Relaxed surfaces of BaAg5Al7 (Imm2)

Miller indices refer to the conventional cell with roughly a = 5.5 Å, b = 9.6 Å, c = 9.4 Å. A slab's termination, or an adsorbate's site, needn't be the most stable one. Unless it was free, the lattice is the bulk crystal's, which may come from another functional.

A (101) slab (10 Ag, 14 Al and 2 Ba atoms), relaxed in RPBE with the first 12 atoms held:
26
Lattice="7.3134 0 0 0.9924 7.2457 0 0 0 24.9776" pbc="T T F"
Al 0.05 0.043 10.876
Al 6.531 2.714 11.544
Al 3.575 6.103 11.544
Ag 4.618 0.734 11.562
Ag 1.354 4.475 11.562
Al 1.791 1.562 12.245
Al 6.565 5.727 12.733
Al 6.311 0.943 14.021
Ba 3.993 3.484 13.976
Ag 7.596 3.54 13.963
Al 1.791 6.124 14.021
Ag 4.538 7.045 13.963
Al 0.563 0.491 8.103
Ba 6.096 5.318 8.758
Ag 5.718 1.644 9.033
Ag 2.404 5.442 9.033
Al 2.937 0.764 9.416
Al 1.155 2.806 9.416
Ag 3.789 3.305 10.481
Al 6.218 5.424 15.854
Al 4.588 0.828 16.357
Al 1.443 4.433 16.357
Ag 6.586 2.649 16.491
Ag 3.518 6.166 16.491
Ag 2.071 1.806 16.616
Al 8.259 7.205 16.586

A (101) slab (10 Ag, 14 Al and 2 Ba atoms), relaxed in RPBE with the first 18 atoms held:
26
Lattice="7.3134 0 0 0.9924 7.2457 0 0 0 24.9776" pbc="T T F"
Ag 2.071 1.806 7.111
Al 8.259 7.205 7.141
Ag 6.586 2.649 7.237
Ag 3.518 6.166 7.237
Al 4.588 0.828 7.371
Al 1.443 4.433 7.371
Al 6.218 5.424 7.874
Al 6.311 0.943 9.707
Al 1.791 6.124 9.707
Ba 3.993 3.484 9.752
Ag 7.596 3.54 9.764
Ag 4.538 7.045 9.764
Al 6.565 5.727 10.995
Al 1.791 1.562 11.483
Ag 4.618 0.734 12.165
Al 6.531 2.714 12.183
Ag 1.354 4.475 12.165
Al 3.575 6.103 12.183
Al 8.26 7.206 12.55
Ag 3.814 3.327 13.211
Al 2.995 0.8 14.315
Al 1.199 2.859 14.315
Ag 5.682 1.679 14.694
Ag 2.434 5.402 14.694
Ba 6.099 5.321 14.926
Al 0.541 0.472 15.357

A (101) slab with N added as an adsorbate (10 Ag, 14 Al, 2 Ba and 1 N atoms), relaxed in RPBE with the first 18 atoms held:
27
Lattice="7.3134 0 0 0.9924 7.2457 0 0 0 24.9776" pbc="T T F"
Ag 2.071 1.806 7.111
Al 8.259 7.205 7.141
Ag 6.586 2.649 7.237
Ag 3.518 6.166 7.237
Al 4.588 0.828 7.371
Al 1.443 4.433 7.371
Al 6.218 5.424 7.874
Al 6.311 0.943 9.707
Al 1.791 6.124 9.707
Ba 3.993 3.484 9.752
Ag 7.596 3.54 9.764
Ag 4.538 7.045 9.764
Al 6.565 5.727 10.995
Al 1.791 1.562 11.483
Ag 4.618 0.734 12.165
Al 6.531 2.714 12.183
Ag 1.354 4.475 12.165
Al 3.575 6.103 12.183
Al 8.259 7.205 12.615
Ag 3.844 3.354 13.128
Al 3.116 0.771 14.435
Al 1.187 2.983 14.435
Ag 5.751 1.686 14.61
Ag 2.451 5.469 14.61
Ba 6.105 5.326 15.005
N 1.84 1.605 15.464
Al 0.462 0.403 15.601

A (101) slab (10 Ag, 14 Al and 2 Ba atoms), relaxed in RPBE with the first 14 atoms held:
26
Lattice="7.3134 0 0 0.9924 7.2457 0 0 0 24.9776" pbc="T T F"
Al 0.563 0.491 6.853
Ba 6.096 5.318 7.508
Ag 5.718 1.644 7.783
Ag 2.404 5.442 7.783
Al 2.937 0.764 8.166
Al 1.155 2.806 8.166
Ag 3.789 3.305 9.231
Al 0.05 0.043 9.626
Ag 4.618 0.734 10.312
Al 6.531 2.714 10.294
Ag 1.354 4.475 10.312
Al 3.575 6.103 10.294
Al 1.791 1.562 10.995
Al 6.565 5.727 11.483
Al 6.35 0.968 12.65
Al 1.821 6.16 12.65
Ag 7.667 3.481 12.747
Ag 4.489 7.124 12.747
Ba 4.036 3.521 12.813
Al 6.273 5.472 14.541
Al 4.649 0.872 15.072
Al 1.494 4.488 15.072
Ag 2.111 1.841 15.241
Al 0.006 0.005 15.256
Ag 6.634 2.683 15.256
Ag 3.558 6.209 15.256

A (101) slab (15 Ag, 21 Al and 3 Ba atoms), relaxed in r2SCAN with the first 13 atoms held:
39
Lattice="7.1952 0 0 0.9688 7.1297 0 0 0 28.7448" pbc="T T F"
Ag 3.66 3.196 12.636
Al 0.077 0.068 13.027
Ag 4.576 0.759 13.702
Al 6.466 2.695 13.686
Ag 1.368 4.432 13.702
Al 3.541 6.044 13.686
Al 1.797 1.569 14.369
Al 6.495 5.672 14.85
Al 6.249 0.966 16.108
Ba 3.967 3.465 16.064
Ag 7.52 3.521 16.057
Al 1.799 6.062 16.108
Ag 4.501 6.978 16.057
Ag 6.281 5.485 8.25
Al 4.093 3.574 8.616
Ag 6.637 2.675 8.877
Ag 3.545 6.216 8.877
Al 4.586 0.868 9.024
Al 2.037 1.779 8.985
Al 1.477 4.428 9.024
Al 0.038 0.033 9.496
Ag 5.759 1.574 11.328
Ba 5.962 5.207 11.325
Ag 2.335 5.494 11.328
Al 2.903 0.76 11.451
Al 1.144 2.774 11.451
Ag 1.604 1.4 17.474
Al 6.113 5.339 17.902
Al 4.265 0.941 18.391
Ag 6.415 2.566 18.403
Al 1.506 4.099 18.391
Ag 3.407 6.011 18.403
Al 7.866 6.869 19.184
Al 4.329 3.781 19.756
Al 6.95 4.3 20.543
Al 5.196 6.308 20.543
Ag 5.399 1.554 20.761
Ag 2.267 5.14 20.761
Ba 1.853 1.618 21.227

A (101) slab (15 Ag, 21 Al and 3 Ba atoms), relaxed in r2SCAN with the first 15 atoms held:
39
Lattice="7.1952 0 0 0.9688 7.1297 0 0 0 29.5283" pbc="T T F"
Al 1.797 1.569 12.155
Al 6.495 5.672 12.636
Ag 7.52 3.521 13.843
Ag 4.501 6.978 13.843
Al 6.249 0.966 13.894
Ba 3.967 3.465 13.85
Al 1.799 6.062 13.894
Ag 1.561 1.364 15.159
Al 6.143 5.365 15.549
Al 4.368 0.863 16.208
Ag 6.465 2.599 16.225
Al 1.443 4.212 16.208
Ag 3.446 6.056 16.225
Al 7.862 6.866 16.892
Al 4.397 3.84 17.373
Al 0.565 0.493 8.084
Ba 6.041 5.275 8.676
Ag 5.705 1.674 9.087
Ag 2.427 5.428 9.087
Al 2.895 0.768 9.459
Al 1.151 2.765 9.459
Ag 3.742 3.268 10.446
Al 0.082 0.071 10.847
Ag 4.654 0.778 11.512
Al 6.412 2.813 11.468
Ag 1.398 4.507 11.512
Al 3.65 5.975 11.468
Ag 5.506 1.641 18.586
Al 6.915 4.276 18.553
Ag 2.367 5.235 18.586
Al 5.168 6.276 18.553
Ba 1.902 1.661 18.673
Al 4.116 3.595 20.339
Al 6.594 2.611 20.94
Al 3.474 6.182 20.94
Ag 0.004 0.004 21.031
Ag 4.476 0.812 20.983
Ag 1.407 4.326 20.983
Al 6.091 5.32 21.121

A (110) slab (15 Ag, 21 Al and 3 Ba atoms), relaxed in r2SCAN with the first 15 atoms held:
39
Lattice="7.1952 0 0 -1.1295 7.106 0 0 0 29.6185" pbc="T T F"
Al 2.573 3.92 12.214
Al -0.946 7.064 12.652
Ag 2.691 1.097 13.33
Ag 0.4 2.729 13.301
Al 5.526 4.419 13.33
Ag 3.532 6.196 13.359
Al 0.83 5.548 14.008
Al 5.497 1.423 14.446
Al 0.828 1.039 15.706
Ba 2.998 3.582 15.706
Ag 6.552 3.619 15.663
Al 5.174 6.131 15.706
Ag 2.477 7.097 15.749
Al 0.474 5.711 16.966
Al 5.28 1.749 17.405
Al 0.971 5.378 8.415
Ag 2.487 0.96 8.508
Al 0.418 2.654 8.555
Ag 5.619 4.316 8.58
Ag 3.486 6.259 8.719
Al 2.869 3.678 9.26
Al -0.939 6.866 9.512
Ag 1.404 1.788 10.925
Ba 5.064 1.797 10.905
Al 0.097 4.329 10.934
Ag 4.637 5.275 11.013
Al 1.668 6.408 11.072
Ag 5.47 4.577 18.042
Ag 2.475 0.914 18.071
Ag 0.715 3.137 18.14
Al 3.311 6.139 18.089
Al 7.05 0.223 18.667
Al 3.3 3.333 19.255
Al 5.954 2.796 20.052
Al 4.153 0.85 20.241
Ag 1.47 1.772 20.541
Ag 4.421 5.503 20.473
Ba 0.865 5.388 20.96
Al 6.547 0.601 21.454

A (011) slab (10 Ag, 14 Al and 2 Ba atoms), relaxed in r2SCAN with the first 11 atoms held:
26
Lattice="5.495 0 0 2.7475 6.6499 0 0 0 27.6115" pbc="T T F"
Ag 4.129 6.643 11.174
Ag 6.861 6.643 11.174
Al 2.747 2.435 12.17
Al 5.495 4.268 12.235
Al 2.747 5.169 12.974
Ag 5.495 1.555 13.062
Ba 2.747 0.087 14.549
Ag 4.113 3.463 14.599
Ag 6.876 3.463 14.599
Al 5.495 1.683 16.097
Al 2.747 5.137 16.17
Ba 5.495 0.003 7.665
Ag 1.371 3.318 8.171
Ag 4.124 3.318 8.171
Al 2.747 1.52 9.445
Al 5.495 5.122 9.466
Al 2.747 4.348 10.312
Al 5.495 2.304 10.372
Al 2.747 2.484 16.943
Al 5.495 4.345 16.893
Ag 1.373 0.102 17.913
Ag 4.122 0.102 17.913
Al 5.495 2.438 18.822
Al 2.747 4.537 18.907
Ag 2.747 2.021 19.514
Al 5.495 5.024 19.506

A (010) slab (15 Ag, 21 Al and 3 Ba atoms), relaxed in r2SCAN with the first 13 atoms held:
39
Lattice="5.495 0 0 0 9.3427 0 0 0 28.6487" pbc="T T F"
Al 2.747 4.584 12.633
Al 2.747 0.02 13.506
Ag 1.382 7.008 13.578
Ag 4.113 7.008 13.578
Ag 1.366 2.337 13.721
Ag 4.129 2.337 13.721
Al 0 4.691 13.793
Al 0 9.256 14.666
Al 2.747 1.32 16.016
Al 0 2.394 16.016
Ba 2.747 4.672 16.016
Ag 0 6.761 16.016
Al 2.747 8.015 16.016
Al 0 9.274 8.116
Ag 1.351 2.249 8.848
Ag 4.144 2.249 8.848
Al 0 4.606 8.873
Ag 1.356 6.98 8.947
Ag 4.139 6.98 8.947
Al 2.747 9.289 8.867
Al 2.747 4.579 9.743
Al 2.747 7.014 11.235
Ba 0 0.006 11.323
Ag 2.747 2.203 11.273
Al 0 3.357 11.339
Al 0 5.98 11.293
Al 0 9.282 17.42
Al 0 4.679 18.129
Ag 1.364 2.284 18.284
Ag 4.131 2.284 18.284
Ag 1.38 7.06 18.399
Ag 4.115 7.06 18.399
Al 2.747 0.006 18.763
Al 2.747 4.693 19.507
Al 0 3.376 20.593
Al 0 5.99 20.619
Ag 2.747 2.396 20.722
Al 2.747 7.109 20.811
Ba 0 9.341 21.129
